Relaxed point defects in AlZnNO (Pca21)

Each is one defect in a periodic cell, named by the atoms that it adds and removes. Nearby atoms may have rearranged, and its site needn't be the most stable one. Unless it was free, the lattice is the bulk crystal's, which may come from another functional.

One Zn vacancy (Al16N16O16Zn15, charge -1, atomic moments summing to 0.7 μB), loosely relaxed in r2SCAN:
63
Lattice="-5.4769 -6.3115 5.0969 5.4769 -6.3115 5.0969 -5.4769 6.3115 5.0969" pbc="T T T"
O 0.359 -2.285 2.045
Al -0.473 -0.735 2.538
N -0.502 -0.665 4.406
N -3.258 0.685 4.407
O -2.95 -2.273 4.532
O -0.358 -4.032 4.587
Al -5.032 -5.551 5.072
Al 0.471 -5.559 5.089
Zn 3.19 -4.055 5.078
Zn -2.384 -4.01 5.068
Zn 0.391 -2.273 5.077
Al -2.249 -0.759 5.078
Al -4.962 0.766 5.115
Zn -2.295 2.264 5.089
Zn -5.058 4.034 5.093
N 3.272 -7.005 6.95
N -4.942 -5.632 6.947
N -2.22 -7.01 6.957
N 0.538 -5.61 6.96
N -2.196 -0.684 6.951
N -4.945 0.684 6.966
O 0.363 -8.589 7.11
O -2.372 -4.044 7.138
O 3.089 -4.035 7.141
O 0.367 -2.277 7.129
O -2.384 2.277 7.129
O -5.119 -2.274 7.337
Zn -5.87 -4.013 7.549
Zn -3.153 -8.595 7.639
Al -0.464 -7.065 7.557
Al -3.216 -5.573 7.63
Al 2.277 -5.577 7.633
Zn -0.422 -4.031 7.627
Zn -3.2 -2.266 7.552
Al -0.47 -0.737 7.636
Al -3.202 0.734 7.641
Zn -5.905 2.267 7.647
Zn 2.309 -8.581 7.689
Al -5.942 -0.756 7.661
N -0.63 -6.837 9.432
N -3.249 -5.622 9.506
N -6.029 -0.658 9.537
N -0.525 -0.72 9.504
N -8.761 0.685 9.507
N -3.28 0.677 9.507
O -0.43 -10.414 9.656
O -3.112 -8.604 9.686
O -5.836 -4.04 9.68
O -0.352 -4.04 9.683
O -8.574 -2.285 9.69
O -3.089 -2.283 9.674
Zn -5.058 -2.273 10.113
Al -2.319 -7.081 10.22
Al -4.999 -5.555 10.188
Zn -2.325 -4.023 10.181
Al -2.264 -0.751 10.178
Al -7.758 -0.732 10.184
N -2.204 -7.01 12.067
N -4.938 -5.619 12.052
O -2.374 -4.044 12.219
Zn -3.15 -8.594 12.738
Al -3.211 -5.571 12.739
Zn -5.866 -4.025 12.803

One Al vacancy (Al15N16O16Zn16, charge -2, atomic moments summing to 0.7 μB), loosely relaxed in r2SCAN:
63
Lattice="-5.4769 -6.3115 5.0969 5.4769 -6.3115 5.0969 -5.4769 6.3115 5.0969" pbc="T T T"
O 0.367 -2.291 2.046
Al -0.462 -0.725 2.498
N -0.547 -0.705 4.39
N -3.278 0.69 4.393
O -0.38 -4.041 4.577
O -3.103 -2.275 4.565
Zn 0.407 -2.278 5.042
Al 0.458 -5.57 5.089
Zn 3.182 -4.069 5.054
Zn -2.408 -4.035 5.119
Zn -5.071 -2.255 5.083
Al -2.273 -0.741 5.057
Al -5.002 0.752 5.093
Zn -2.3 2.247 5.09
Zn -5.043 4.123 5.094
N 3.26 -7.004 6.945
N -2.231 -0.684 6.906
N -2.191 -7.006 6.981
N 0.528 -5.616 6.957
N -4.952 0.695 6.965
O 0.359 -8.593 7.135
N -4.902 -5.625 7.147
O 3.082 -4.031 7.128
O -5.098 -2.254 7.144
O 0.39 -2.291 7.056
O -2.391 2.268 7.121
O -2.352 -4.02 7.153
Zn -5.871 -4.049 7.473
Zn -3.141 -8.594 7.645
Zn 2.311 -8.586 7.612
Al -0.459 -7.056 7.647
Al 2.27 -5.57 7.621
Al -0.485 -0.769 7.615
Al -5.948 -0.74 7.643
Al -3.208 0.735 7.632
Zn -5.91 2.275 7.636
Al -3.191 -5.565 7.662
Zn -0.39 -4.011 7.657
Zn -3.133 -2.252 7.671
N -0.657 -0.917 9.382
N -8.54 0.673 9.428
N -0.526 -6.963 9.506
N -3.223 -5.601 9.542
N -6.017 -0.696 9.512
N -3.298 0.68 9.5
O -0.493 -10.127 9.645
O -3.123 -8.566 9.675
O -5.86 -4.038 9.658
O -0.337 -4.036 9.691
O -8.561 -2.305 9.688
O -3.189 -2.281 9.706
Al -5.003 -5.568 10.117
Al -2.255 -7.054 10.184
Zn -2.293 -3.994 10.166
Zn -5.115 -2.307 10.199
Al -7.748 -0.778 10.222
Al -2.253 -0.752 10.16
N -4.964 -5.638 12.006
N -2.198 -7.02 12.051
O -2.386 -4.032 12.212
Zn -3.16 -8.59 12.732
Al -3.242 -5.584 12.685
Zn -5.849 -4.117 12.872

One interstitial O atom (Al16N16O17Zn16, charge -1, atomic moments summing to 0.9 μB), loosely relaxed in r2SCAN:
65
Lattice="-5.4769 -6.3115 5.0969 5.4769 -6.3115 5.0969 -5.4769 6.3115 5.0969" pbc="T T T"
O 0.347 -2.315 2.052
Al -0.485 -0.787 2.559
O -2.975 -2.224 4.384
N -0.509 -0.699 4.416
N -3.26 0.69 4.412
O -0.373 -4.005 4.616
Zn -5.062 -2.32 4.826
Al 0.459 -5.536 5.131
Al -4.989 -5.385 5.122
Zn 3.096 -4.055 5.059
Zn -2.373 -3.995 5.133
Zn 0.406 -2.267 5.127
Al -2.24 -0.736 5.065
Al -4.989 0.721 5.103
Zn -2.327 2.283 5.06
Zn -5.075 4.092 5.098
O -4.268 -3.614 5.947
N 3.289 -6.988 6.938
N -2.215 -0.737 6.946
N -2.224 -7.04 6.985
N -4.932 -5.715 7.007
N 0.57 -5.621 6.986
N -4.968 0.662 6.967
O 0.354 -8.594 7.067
O 3.139 -4.04 7.124
O -2.445 2.247 7.091
O 0.392 -2.271 7.169
O -2.21 -4.113 7.259
Zn 2.321 -8.594 7.49
Zn -3.19 -2.368 7.525
Zn -3.171 -8.617 7.648
Al -0.464 -7.061 7.589
Al 2.301 -5.577 7.641
Zn -5.807 -4.044 7.588
Al -3.232 0.696 7.629
Al -3.178 -5.59 7.668
Zn -0.321 -4.04 7.706
O -5.165 -2.238 7.749
Al -5.992 -0.688 7.744
Al -0.47 -0.736 7.66
Zn -5.909 2.251 7.659
O -0.569 -10.395 9.441
N -0.518 -7.018 9.485
N -3.247 -5.633 9.53
N -0.506 -0.629 9.524
N -8.754 0.7 9.485
N -3.312 0.668 9.496
N -6.078 -0.58 9.606
O -3.118 -8.584 9.698
O -5.851 -4.074 9.718
O -0.314 -4.032 9.737
O -8.582 -2.265 9.688
O -3.049 -2.279 9.706
Zn -5.063 -2.246 9.987
Zn -2.298 -4.035 10.147
Al -2.252 -7.065 10.195
Al -4.988 -5.589 10.177
Al -7.792 -0.713 10.22
Al -2.247 -0.726 10.168
N -4.938 -5.652 12.031
N -2.198 -7.008 12.059
O -2.369 -4.061 12.202
Zn -5.935 -4.06 12.575
Zn -3.12 -8.593 12.742
Al -3.219 -5.578 12.723

One interstitial N atom (Al16N17O16Zn16, charge +1), loosely relaxed in r2SCAN:
65
Lattice="-5.4769 -6.3115 5.0969 5.4769 -6.3115 5.0969 -5.4769 6.3115 5.0969" pbc="T T T"
O 0.299 -2.247 2.02
Al -0.507 -0.676 2.529
Zn 2.132 -2.48 2.592
N -0.548 -0.658 4.395
N -3.288 0.701 4.386
O -0.372 -4.013 4.587
O -3.093 -2.274 4.599
Al 0.451 -5.559 5.072
Al -5.033 -5.54 5.086
Zn -2.332 -4.042 5.074
Zn 3.15 -4.029 5.057
Zn -5.05 -2.283 5.108
Zn 0.364 -2.241 5.084
Al -2.281 -0.722 5.08
Al -5.008 0.773 5.088
Zn -2.338 2.278 5.068
Zn -5.107 4.057 5.05
N -1.711 -7.533 6.732
N -2.821 -6.876 6.766
N 3.254 -6.971 6.943
N 0.521 -5.616 6.947
N -2.219 -0.672 6.944
N -4.949 0.722 6.947
N -5.071 -5.496 6.963
O -2.404 -4.008 7.13
O 3.043 -3.998 7.084
O 0.302 -2.278 7.11
O -5.125 -2.246 7.129
O -2.378 2.271 7.121
O 0.549 -8.656 7.158
Al 2.268 -5.538 7.616
Zn -0.442 -4.047 7.637
Zn -3.17 -2.228 7.633
Al -5.957 -0.711 7.598
Al -0.496 -0.725 7.634
Al -3.221 0.732 7.63
Zn -5.913 2.269 7.644
Zn 2.457 -8.597 7.658
Al -0.176 -7.129 7.733
Al -3.411 -5.352 7.721
Zn -6.002 -3.939 7.653
N -0.526 -6.996 9.523
N -3.297 -5.575 9.532
N -6.025 -0.672 9.469
N -0.549 -0.662 9.502
N -8.772 0.713 9.475
N -3.292 0.711 9.493
O -3.118 -8.552 9.632
O -8.654 -2.337 9.569
O -0.381 -10.313 9.655
O -5.863 -3.996 9.698
O -0.386 -4.024 9.671
O -3.112 -2.253 9.667
Al -7.816 -0.821 9.952
Al -2.279 -7.022 10.161
Al -5.045 -5.544 10.199
Zn -2.33 -3.992 10.193
Zn -5.068 -2.245 10.2
Al -2.284 -0.716 10.176
N -2.227 -6.993 12.034
N -4.966 -5.619 12.051
O -2.352 -4.047 12.216
Zn -3.227 -8.572 12.631
Al -3.231 -5.552 12.699
Zn -5.875 -4.026 12.724

One interstitial N atom (Al16N17O16Zn16, charge +3), loosely relaxed in r2SCAN:
65
Lattice="-5.4769 -6.3115 5.0969 5.4769 -6.3115 5.0969 -5.4769 6.3115 5.0969" pbc="T T T"
O 0.37 -2.279 2.046
Al -0.73 -1.127 2.751
N -3.265 0.68 4.392
N -0.527 -0.724 4.499
O -0.349 -4.045 4.562
O -3.094 -2.289 4.576
Al 0.485 -5.583 5.075
Zn 3.167 -4.053 5.063
Zn -2.29 -4.03 5.082
Zn -5.066 -2.28 5.07
Zn 0.471 -2.343 5.105
Al -2.319 -0.742 5.127
Al -5.002 0.732 5.071
Zn -2.426 2.26 5.146
Zn -5.047 4.033 5.084
N -4.607 -5.479 6.68
N -2.188 -7.021 6.941
N 0.53 -5.641 6.94
N -4.923 0.677 6.933
N 3.235 -7.049 6.955
N -2.239 -0.699 6.965
O 0.374 -8.6 7.109
O -2.312 -4.003 7.137
O 3.036 -4.019 7.117
O -5.112 -2.3 7.127
O 0.365 -2.293 7.107
O -2.424 2.286 7.14
N -5.575 -5.478 7.291
Al -0.423 -7.079 7.625
Al 2.245 -5.58 7.631
Zn -0.316 -4.037 7.643
Al -0.526 -0.822 7.589
Al -5.914 -0.723 7.618
Zn -5.851 2.216 7.632
Zn 2.255 -8.66 7.651
Zn -3.149 -8.575 7.663
Zn -3.164 -2.277 7.652
Al -3.218 0.733 7.656
Al -2.798 -5.548 7.795
Zn -6.279 -3.549 7.985
N -8.654 0.7 9.438
N -0.532 -7.005 9.481
N -3.274 -5.627 9.545
N -5.985 -0.718 9.486
N -0.526 -0.729 9.473
N -3.253 0.677 9.518
O -0.361 -10.327 9.611
O -3.088 -8.603 9.675
O -0.343 -4.033 9.67
O -8.568 -2.276 9.674
O -3.081 -2.291 9.676
O -5.85 -4.044 9.807
Al -2.241 -7.097 10.193
Zn -2.278 -4.013 10.19
Zn -4.998 -2.238 10.2
Al -2.255 -0.752 10.165
Al -7.713 -0.748 10.157
Al -5 -5.585 10.265
N -2.17 -7.038 12.038
N -4.934 -5.627 12.196
O -2.326 -4.016 12.2
Zn -5.983 -3.973 12.6
Zn -3.215 -8.532 12.733
Al -3.094 -5.571 12.663
Al -4.983 -5.542 14.54

One interstitial N atom (Al16N17O16Zn16, charge -3), loosely relaxed in r2SCAN:
65
Lattice="-5.4769 -6.3115 5.0969 5.4769 -6.3115 5.0969 -5.4769 6.3115 5.0969" pbc="T T T"
O 0.341 -2.338 2.094
Al -0.548 -0.848 2.602
O -3.072 -2.149 4.311
N -3.245 0.693 4.43
N -0.557 -0.743 4.459
O -0.365 -4.029 4.584
Zn -2.357 -4.003 4.911
Al 0.462 -5.557 5.117
Zn 3.136 -4.04 5.098
Zn 0.42 -2.284 5.128
Al -2.28 -0.763 5.084
Al -4.97 0.684 5.138
Zn -2.335 2.276 5.111
Zn -5.055 4.143 5.129
Al -4.871 -5.355 5.243
Zn -4.926 -2.417 5.262
N -3.727 -3.919 6.23
N 3.246 -7.021 6.943
N -2.243 -6.903 6.965
N 0.571 -5.641 6.979
N -2.234 -0.727 6.97
N -4.957 0.645 7.002
O 0.249 -8.582 7.066
N -5.063 -5.807 7.067
O 3.063 -4.043 7.149
O -2.454 2.282 7.149
O 0.431 -2.227 7.166
O -5.388 -2.239 7.314
Zn -3.117 -2.47 7.433
Zn 2.222 -8.6 7.46
Zn -3.174 -8.501 7.632
Al -3.252 -5.316 7.569
Zn -5.843 -4.093 7.604
Zn -5.936 2.236 7.577
Al -0.507 -7.029 7.654
Al 2.294 -5.606 7.656
Al -6.045 -0.69 7.69
Al -0.484 -0.721 7.678
Al -3.234 0.704 7.661
Zn -0.145 -4.019 7.783
O -1.98 -4.037 8.005
N -8.772 0.594 9.359
N -0.498 -7.053 9.535
N -3.337 -5.673 9.521
N -0.52 -0.619 9.535
N -3.294 0.7 9.52
O -0.472 -10.344 9.619
N -6.049 -0.626 9.552
O -3.113 -8.598 9.677
O -5.872 -4.049 9.692
O -8.547 -2.273 9.717
O -3.15 -2.226 9.742
O -0.147 -4.009 9.883
Zn -2.273 -4.039 9.995
Zn -5.087 -2.259 10.073
Al -2.273 -7.043 10.152
Al -5.038 -5.595 10.161
Al -7.774 -0.692 10.198
Al -2.259 -0.725 10.18
N -2.248 -6.971 12.008
N -5.024 -5.6 12.023
O -2.402 -4.045 12.157
Al -3.276 -5.572 12.643
Zn -5.948 -4.032 12.733
Zn -3.082 -8.557 12.767

One interstitial N atom (Al16N17O16Zn16, charge +2, atomic moments summing to 0.7 μB), loosely relaxed in r2SCAN:
65
Lattice="-5.4769 -6.3115 5.0969 5.4769 -6.3115 5.0969 -5.4769 6.3115 5.0969" pbc="T T T"
O 0.362 -2.254 2.054
Al -0.692 -1.026 2.745
N -3.26 0.672 4.403
N -0.545 -0.757 4.522
O -0.333 -4.048 4.565
O -3.103 -2.299 4.587
Al -4.941 -5.522 4.669
Al 0.487 -5.59 5.079
Zn -2.272 -4.034 5.07
Zn 3.157 -4.043 5.065
Zn -5.065 -2.273 5.072
Zn 0.46 -2.335 5.136
Al -2.31 -0.759 5.145
Al -5.001 0.734 5.076
Zn -2.401 2.26 5.138
Zn -5.053 4.041 5.087
N -4.578 -5.459 6.652
N -2.167 -7.045 6.927
N 0.526 -5.642 6.945
N -4.925 0.689 6.94
N 3.224 -7.052 6.964
N -2.229 -0.696 6.989
O 0.375 -8.61 7.115
O -2.306 -4.012 7.125
O 2.989 -4.003 7.117
O -5.11 -2.29 7.124
O 0.354 -2.28 7.148
O -2.404 2.278 7.144
N -5.61 -5.49 7.285
Zn 2.27 -8.659 7.647
Al -0.431 -7.083 7.625
Al 2.238 -5.582 7.637
Zn -0.334 -4.04 7.65
Al -0.494 -0.762 7.614
Al -5.922 -0.72 7.616
Zn -5.865 2.24 7.627
Zn -3.147 -8.584 7.651
Al -2.909 -5.573 7.696
Zn -3.149 -2.285 7.652
Al -3.215 0.733 7.661
Zn -6.246 -3.633 7.886
N -8.639 0.694 9.422
N -0.528 -7.004 9.484
N -3.28 -5.639 9.488
N -5.974 -0.722 9.481
N -0.51 -0.687 9.503
N -3.252 0.68 9.524
O -0.365 -10.32 9.618
O -3.095 -8.599 9.67
O -5.855 -4.042 9.749
O -0.344 -4.03 9.683
O -8.572 -2.281 9.677
O -3.072 -2.293 9.678
Al -7.701 -0.759 10.149
Al -2.249 -7.082 10.173
Al -5.009 -5.596 10.205
Zn -2.299 -4.041 10.167
Zn -5.006 -2.26 10.195
Al -2.251 -0.749 10.175
N -2.175 -7.027 12.025
N -4.928 -5.626 12.092
O -2.337 -4.029 12.189
Zn -5.939 -4.021 12.636
Zn -3.214 -8.519 12.738
Al -3.141 -5.575 12.66

One interstitial N atom (Al16N17O16Zn16, charge -2, atomic moments summing to 0.8 μB), relaxed in r2SCAN:
65
Lattice="-5.4769 -6.3115 5.0969 5.4769 -6.3115 5.0969 -5.4769 6.3115 5.0969" pbc="T T T"
O 0.356 -2.293 2.08
Al -0.511 -0.795 2.59
O -3.042 -2.23 4.411
N -0.543 -0.722 4.443
N -3.25 0.672 4.434
O -0.379 -4.027 4.604
Zn -2.365 -4.073 4.872
Al 0.461 -5.559 5.122
Zn 3.119 -4.042 5.095
Zn 0.418 -2.276 5.124
Al -2.264 -0.768 5.093
Al -4.976 0.692 5.14
Zn -2.337 2.263 5.108
Zn -5.056 4.124 5.115
Al -4.915 -5.392 5.162
Zn -5.006 -2.389 5.229
N -3.832 -3.93 6.182
N 3.271 -7.009 6.959
N -2.228 -6.922 6.966
N -5.017 -5.71 7.041
N 0.573 -5.637 6.984
N -2.242 -0.744 6.974
N -4.958 0.67 7.004
O 0.292 -8.582 7.091
O -2.446 2.276 7.141
O 3.072 -4.038 7.154
O 0.422 -2.232 7.165
O -5.326 -2.209 7.323
Zn 2.262 -8.594 7.51
Zn -3.195 -2.441 7.476
Zn -3.159 -8.524 7.634
Al -3.197 -5.382 7.61
Zn -5.881 -4.043 7.632
Zn -5.923 2.27 7.578
Al -0.486 -7.037 7.654
Al 2.294 -5.599 7.662
Al -6.034 -0.672 7.7
Al -0.49 -0.729 7.675
Al -3.232 0.704 7.662
Zn -0.174 -4.019 7.764
O -2.03 -4.013 7.918
N -8.767 0.577 9.358
N -0.497 -7.053 9.535
N -3.318 -5.673 9.529
N -0.518 -0.62 9.539
N -3.296 0.693 9.524
O -0.495 -10.345 9.595
N -6.046 -0.634 9.56
O -3.117 -8.598 9.676
O -5.865 -4.042 9.695
O -8.554 -2.288 9.715
O -3.141 -2.233 9.752
O -0.186 -4.015 9.854
Zn -2.27 -4.031 9.984
Zn -5.079 -2.254 10.108
Al -2.267 -7.055 10.161
Al -5.026 -5.585 10.171
Al -7.768 -0.72 10.196
Al -2.261 -0.726 10.187
N -2.235 -6.983 12.014
N -5.019 -5.608 12.028
O -2.395 -4.041 12.177
Al -3.265 -5.578 12.634
Zn -5.944 -4.029 12.711
Zn -3.099 -8.554 12.766

One interstitial Zn atom (Al16N16O16Zn17, charge +2), loosely relaxed in r2SCAN:
65
Lattice="-5.4769 -6.3115 5.0969 5.4769 -6.3115 5.0969 -5.4769 6.3115 5.0969" pbc="T T T"
O 0.379 -2.229 2.044
Al -0.465 -0.712 2.565
N -0.544 -0.687 4.428
N -3.287 0.661 4.427
O -0.249 -4.015 4.539
O -3.14 -2.358 4.651
Zn -2.113 -4.12 4.843
Al -5.038 -5.68 5.028
Al 0.516 -5.576 5.08
Zn 3.146 -4.039 5.121
Zn 0.453 -2.243 5.092
Al -2.283 -0.762 5.111
Al -5.012 0.755 5.107
Zn -2.386 2.254 5.13
Zn -5.043 4.009 5.103
Zn -4.159 -3.661 6.188
N 0.521 -5.591 6.942
N -4.937 -5.516 6.946
N -2.238 -7.003 6.955
N 3.282 -6.975 7.003
N -2.199 -0.687 6.972
N -4.935 0.67 6.969
O 0.361 -2.285 7.127
O 0.355 -8.57 7.247
O -2.434 -4.014 7.175
O 3.06 -4.036 7.156
O -2.385 2.283 7.162
O -5.082 -2.335 7.278
Zn 2.368 -8.591 7.576
Al -0.511 -6.98 7.591
Zn -0.4 -4.019 7.644
Al -0.468 -0.764 7.639
Zn -5.823 2.293 7.576
Zn -3.145 -8.587 7.665
Al -3.192 -5.616 7.713
Al 2.234 -5.573 7.662
Al -5.932 -0.759 7.654
Al -3.205 0.741 7.654
Zn -6.068 -4.061 7.84
Zn -3.047 -2.147 7.884
N -0.604 -6.89 9.464
N -0.554 -0.758 9.509
N -6.001 -0.685 9.534
N -8.752 0.69 9.528
N -3.228 0.677 9.521
Zn 0.316 -8.494 9.65
N -3.301 -5.625 9.556
O -0.307 -10.353 9.717
O -3.07 -8.595 9.7
O -0.373 -4.026 9.692
O -8.577 -2.289 9.69
O -5.872 -4.037 9.803
O -3.109 -2.292 9.829
Al -2.287 -7.049 10.224
Al -5.023 -5.586 10.242
Zn -2.308 -4.074 10.225
Zn -5.087 -2.268 10.235
Al -7.741 -0.762 10.193
Al -2.258 -0.735 10.246
N -2.191 -7.016 12.083
N -4.939 -5.638 12.103
O -2.348 -4.044 12.287
Zn -3.17 -8.577 12.747
Al -3.199 -5.589 12.738
Zn -5.923 -4.068 12.672

One interstitial Zn atom (Al16N16O16Zn17, charge +1, atomic moments summing to 0.8 μB), relaxed in r2SCAN:
65
Lattice="-5.4769 -6.3115 5.0969 5.4769 -6.3115 5.0969 -5.4769 6.3115 5.0969" pbc="T T T"
O 0.368 -2.243 2.043
Al -0.457 -0.71 2.55
O -2.963 -2.251 4.42
N -0.497 -0.661 4.408
N -3.276 0.685 4.422
O -0.321 -4.014 4.565
Zn -2.246 -4.042 4.91
Al -5.036 -5.623 5.008
Al 0.48 -5.554 5.101
Zn 3.134 -4.044 5.095
Zn 0.424 -2.256 5.087
Al -2.238 -0.729 5.069
Al -5.006 0.713 5.104
Zn -2.402 2.275 5.14
Zn -5.058 4.015 5.101
Zn -4.288 -3.57 6.34
N -2.184 -0.677 6.947
N -2.242 -7.015 6.972
N 3.302 -6.933 6.973
N 0.517 -5.601 6.959
N -4.941 -5.513 6.95
N -4.945 0.65 6.97
O 3.043 -4.028 7.146
O 0.354 -2.291 7.13
O 0.371 -8.583 7.192
O -2.414 -4.02 7.212
O -2.412 2.28 7.151
Zn 2.399 -8.583 7.491
Al -0.498 -7.02 7.589
O -5.093 -2.349 7.649
Al -0.456 -0.755 7.635
Al -3.214 0.734 7.646
Zn -5.84 2.275 7.608
Zn -3.156 -8.594 7.676
Al -3.187 -5.614 7.708
Al 2.231 -5.57 7.657
Zn -0.408 -4.031 7.654
Al -5.943 -0.752 7.715
Zn -6.121 -4.112 7.897
Zn -3.012 -2.142 7.88
N -0.557 -6.97 9.463
N -0.543 -0.743 9.502
N -8.754 0.674 9.506
N -3.273 0.673 9.51
O -0.439 -10.423 9.575
N -3.264 -5.64 9.551
N -6.038 -0.642 9.581
O -3.097 -8.597 9.706
Zn 0.451 -8.58 9.652
O -0.35 -4.048 9.702
O -8.585 -2.278 9.691
O -3.07 -2.282 9.84
O -5.878 -4.058 9.851
Al -2.251 -7.077 10.215
Al -4.982 -5.588 10.242
Zn -2.29 -4.078 10.208
Zn -5.08 -2.257 10.152
Al -7.765 -0.743 10.21
Al -2.25 -0.705 10.23
N -2.174 -7.031 12.076
N -4.913 -5.655 12.088
O -2.335 -4.065 12.246
Zn -5.923 -4.075 12.623
Zn -3.177 -8.569 12.746
Al -3.18 -5.597 12.734

One interstitial Al atom (Al17N16O16Zn16, charge +3), loosely relaxed in r2SCAN:
65
Lattice="-5.4769 -6.3115 5.0969 5.4769 -6.3115 5.0969 -5.4769 6.3115 5.0969" pbc="T T T"
O 0.378 -2.218 2.021
Al -0.468 -0.706 2.551
N -0.57 -0.709 4.417
N -3.301 0.62 4.413
O -0.249 -4.013 4.505
Zn -2.102 -4.146 4.802
O -3.252 -2.45 4.891
Al -5.003 -5.707 5.016
Al 0.526 -5.566 5.043
Zn 3.19 -4.025 5.137
Zn 0.465 -2.25 5.063
Al -2.308 -0.799 5.133
Al -5.025 0.744 5.085
Zn -2.428 2.233 5.108
Zn -5.037 4.005 5.086
Al -4.244 -3.594 6.164
N -2.262 -6.991 6.917
N 0.508 -5.569 6.905
N -4.945 -5.461 6.931
N -4.924 0.656 6.947
N 3.277 -6.969 6.988
N -2.187 -0.673 6.983
O -2.641 -3.973 7.054
O 0.354 -2.278 7.103
O -2.382 2.293 7.144
O 0.353 -8.558 7.24
O 3.052 -4.043 7.16
O -5.034 -2.407 7.246
Zn 2.384 -8.613 7.398
Al -0.545 -6.933 7.538
Zn -0.38 -3.998 7.624
Al -5.911 -0.79 7.615
Al -0.46 -0.757 7.633
Al -3.197 0.751 7.647
Zn -5.799 2.29 7.55
Zn -3.146 -8.58 7.651
Al -3.222 -5.616 7.687
Al 2.218 -5.579 7.651
Zn -6.111 -4.096 7.888
Zn -3.009 -2.13 7.905
Zn 0.348 -8.452 9.392
N -0.622 -6.87 9.41
N -3.311 -5.636 9.53
N -0.545 -0.752 9.499
N -5.981 -0.697 9.498
N -8.735 0.669 9.506
N -3.203 0.706 9.514
O -3.055 -8.611 9.68
O -0.381 -4.024 9.657
O -8.574 -2.305 9.665
O -5.883 -4.051 9.834
O -3.095 -2.292 9.846
O -0.116 -10.275 9.931
Al -2.282 -7.06 10.197
Al -5.029 -5.615 10.228
Zn -2.305 -4.101 10.202
Zn -5.082 -2.278 10.169
Al -7.73 -0.779 10.158
Al -2.245 -0.713 10.228
N -2.175 -7.036 12.056
N -4.924 -5.64 12.094
O -2.34 -4.055 12.28
Zn -5.93 -4.066 12.516
Zn -3.174 -8.58 12.726
Al -3.181 -5.611 12.723

O in place of one Zn atom (Al16N16O17Zn15, charge +2), loosely relaxed in r2SCAN:
64
Lattice="-5.4769 -6.3115 5.0969 5.4769 -6.3115 5.0969 -5.4769 6.3115 5.0969" pbc="T T T"
O 0.363 -2.283 2.017
Al -0.469 -0.737 2.516
N -0.509 -0.679 4.383
N -3.261 0.687 4.407
O -2.97 -2.262 4.492
O -0.383 -4.011 4.563
Al -5.032 -5.543 5.071
Al 0.524 -5.456 5.065
Zn 3.182 -4.053 5.093
Zn -2.38 -4.002 5.087
Zn 0.342 -2.276 5.096
O -5.234 -1.968 5.105
Al -2.234 -0.752 5.071
Zn -2.272 2.297 5.081
Zn -5.09 4.061 5.085
Al -4.843 0.953 5.23
Al -0.447 -7.098 6.814
N 3.273 -6.995 6.942
N -4.932 -5.619 6.94
N 0.55 -5.578 6.941
N -2.19 -0.688 6.932
O 0.389 -8.626 7.013
N -2.252 -7.032 6.963
N -4.966 0.688 7.035
O -2.367 -4.049 7.128
O 3.099 -4.037 7.131
O 0.367 -2.286 7.128
O -2.393 2.274 7.099
O -5.111 -2.254 7.522
Zn -3.169 -8.616 7.647
Zn 2.299 -8.565 7.629
Al -3.205 -5.572 7.633
Al 2.276 -5.578 7.622
Zn -5.882 -4.036 7.56
Zn -0.437 -4.041 7.632
Zn -3.135 -2.274 7.567
Al -0.464 -0.74 7.628
Al -3.158 0.726 7.643
Zn -5.94 2.325 7.653
Al -5.951 -0.727 7.81
N -3.234 -5.631 9.514
N -0.526 -0.687 9.492
N -8.769 0.715 9.498
N -3.259 0.691 9.49
O -0.458 -10.411 9.586
O -5.857 -4.076 9.649
O -3.029 -2.291 9.648
O -3.124 -8.607 9.701
O -0.361 -4.068 9.691
O -8.603 -2.295 9.666
N -6.026 -0.662 9.74
Zn -4.963 -2.378 9.941
N -0.321 -7.268 9.973
Al -5.013 -5.569 10.17
Zn -2.325 -4.03 10.199
Al -7.869 -0.735 10.176
Al -2.255 -0.746 10.174
Al -2.517 -7.087 10.322
N -4.929 -5.631 12.03
N -2.182 -7.006 12.123
O -2.378 -4.025 12.215
Zn -3.176 -8.632 12.745
Al -3.229 -5.518 12.747
Zn -5.88 -4.024 12.716

O in place of one Zn atom (Al16N16O17Zn15, charge -2), loosely relaxed in r2SCAN:
64
Lattice="-5.4769 -6.3115 5.0969 5.4769 -6.3115 5.0969 -5.4769 6.3115 5.0969" pbc="T T T"
O 0.362 -2.271 2.048
Al -0.472 -0.736 2.544
N -0.512 -0.663 4.407
N -3.275 0.667 4.389
O -2.82 -2.33 4.465
O -0.343 -4.038 4.616
Al -5.029 -5.575 5.059
Al 0.473 -5.591 5.053
Zn -2.361 -4.057 5.07
Zn 3.191 -4.039 5.065
Zn 0.358 -2.275 5.087
Al -2.274 -0.778 5.06
Al -4.979 0.641 5.148
Zn -2.341 2.244 5.091
Zn -5.061 4.005 5.094
O -5.314 -1.226 5.395
N -2.21 -7.012 6.941
N 3.283 -7.002 6.949
N -4.941 -5.645 6.933
N 0.545 -5.645 6.93
N -2.2 -0.685 6.942
N -4.928 0.784 7.013
O 0.382 -8.597 7.058
O -2.34 -4.068 7.135
O 3.089 -4.041 7.132
O 0.359 -2.294 7.14
O -2.36 2.279 7.135
Al -5.878 -0.805 7.451
Zn -3.148 -8.597 7.627
Zn 2.305 -8.596 7.647
Al -0.451 -7.097 7.564
Al -3.217 -5.579 7.619
Al 2.269 -5.589 7.624
Zn -5.886 -4.06 7.576
Zn -3.119 -2.291 7.58
Al -0.469 -0.744 7.632
Zn -0.385 -4.08 7.656
O -5.033 -2.369 7.65
Al -3.199 0.749 7.65
Zn -5.916 2.294 7.687
N -0.701 -6.89 9.415
N -6.046 -0.631 9.445
N -3.31 -5.607 9.487
N -0.518 -0.741 9.497
N -8.764 0.666 9.495
N -3.256 0.667 9.512
O -0.437 -10.457 9.635
O -3.155 -8.608 9.673
O -5.893 -4.064 9.713
O -0.317 -4.07 9.697
O -8.574 -2.29 9.681
O -3.035 -2.305 9.701
Zn -5.062 -2.267 9.941
Al -2.369 -7.063 10.177
Al -5.027 -5.551 10.196
Zn -2.287 -4.068 10.171
Al -2.249 -0.76 10.185
Al -7.733 -0.739 10.157
N -2.221 -7.018 12.026
N -4.937 -5.631 12.057
O -2.372 -4.064 12.207
Zn -3.143 -8.592 12.733
Al -3.203 -5.589 12.73
Zn -5.841 -4.006 12.784
